Relaxed structures from a DFT study of Zn on Co's site in CoSi (P213)

They can include metastable forms and reference structures, such as a clean host or a free molecule. Learned potentials proposed many of the starting structures, and made any amorphous part.

A periodic cell (Co63Si64Zn), relaxed in PBEsol:
128
Lattice="0 8.7707 8.7707 8.7707 0 8.7707 8.7707 8.7707 0" pbc="T T T"
Co 5.023 5.031 0.64
Zn 0.667 0.671 0.67
Co 3.758 2.859 1.549
Co 8.14 7.263 1.523
Co 5.936 3.751 2.835
Co 5.914 8.116 2.847
Co 10.317 8.189 2.769
Co 1.547 3.762 2.857
Si 5.068 5.893 2.881
Si 9.46 10.343 3.015
Si 3.703 3.706 3.705
Co 2.833 5.939 3.749
Co 7.22 5.949 3.734
Si 8.081 8.096 3.689
Co 2.855 1.551 3.76
Co 7.207 10.324 3.752
Co 5.028 0.642 5.025
Co 0.638 5.026 5.029
Co 5.027 5.031 5.029
Co 9.407 5.033 5.021
Co 5.02 9.41 5.032
Co 9.412 9.398 5.049
Si 5.89 2.883 5.07
Si 5.885 7.264 5.077
Si 10.272 7.264 5.073
Si 10.289 11.659 5.098
Co 3.748 2.836 5.937
Co 8.113 2.849 5.916
Si 2.879 5.071 5.892
Si 7.26 5.078 5.887
Co 3.732 7.223 5.948
Co 8.124 7.22 5.932
Co 12.511 7.216 5.933
Si 7.258 9.454 5.897
Si 11.658 9.455 5.902
Co 8.128 11.6 5.936
Co 5.946 3.735 7.222
Co 10.322 3.754 7.208
Co 5.93 8.128 7.218
Co 10.319 8.128 7.218
Co 14.693 8.134 7.205
Co 5.931 12.514 7.214
Co 10.321 12.512 7.225
Si 5.075 5.888 7.262
Si 9.451 5.898 7.259
Co 1.521 8.144 7.262
Si 5.071 10.275 7.262
Si 9.454 10.276 7.272
Si 13.845 10.281 7.261
Si 9.448 14.648 7.264
Co 7.261 1.524 8.142
Si 8.093 3.691 8.082
Co 2.845 5.917 8.115
Co 7.217 5.933 8.126
Co 11.597 5.938 8.13
Si 3.688 8.084 8.095
Si 8.08 8.083 8.082
Si 12.459 8.081 8.08
Co 7.217 10.322 8.127
Co 11.604 10.324 8.13
Si 8.078 12.462 8.08
Si 12.474 12.463 8.082
Co 7.204 14.696 8.133
Co 2.767 10.321 8.188
Co 5.03 5.023 9.409
Co 9.395 5.05 9.414
Si 14.645 7.266 9.449
Co 5.047 9.415 9.397
Co 9.409 9.412 9.411
Co 13.78 9.419 9.401
Si 14.666 11.65 9.445
Co 9.399 13.783 9.417
Si 10.34 3.017 9.461
Si 5.895 7.261 9.452
Si 10.273 7.274 9.456
Si 10.275 11.644 9.458
Si 5.9 11.661 9.454
Si 10.298 15.918 9.462
Co 8.185 2.77 10.319
Si 7.261 5.074 10.274
Si 11.656 5.099 10.291
Co 3.75 7.21 10.323
Co 8.125 7.22 10.321
Co 12.509 7.227 10.322
Si 3.014 9.463 10.342
Si 7.27 9.458 10.274
Si 11.641 9.46 10.277
Si 15.916 9.463 10.3
Co 8.128 11.607 10.322
Co 12.517 11.603 10.32
Si 7.259 13.848 10.279
Si 11.661 13.825 10.277
Co 5.935 8.132 11.598
Co 10.32 8.131 11.605
Si 9.457 10.278 11.643
Co 10.319 12.52 11.601
Co 14.717 12.509 11.591
Si 9.444 14.669 11.649
Si 13.843 14.657 11.647
Si 9.452 5.904 11.659
Si 5.096 10.293 11.657
Si 13.822 10.279 11.662
Co 7.213 5.935 12.512
Si 8.078 8.081 12.461
Si 12.46 8.083 12.475
Co 7.224 10.324 12.511
Co 11.6 10.322 12.519
Si 8.08 12.477 12.462
Si 12.465 12.468 12.467
Si 16.842 12.481 12.473
Co 11.589 14.721 12.507
Si 12.471 16.845 12.479
Si 10.278 7.263 13.847
Co 9.416 9.402 13.781
Si 14.654 11.648 13.845
Si 10.276 11.664 13.823
Co 13.788 13.791 13.79
Si 14.656 16.032 13.835
Si 7.263 9.451 14.646
Co 8.131 7.207 14.695
Si 11.647 9.447 14.667
Co 12.505 11.592 14.719
Si 11.645 13.846 14.655
Si 16.028 13.836 14.657
Si 9.46 10.302 15.917
Si 13.833 14.659 16.03
Si 12.478 12.475 16.844
Si 16.811 16.815 16.813
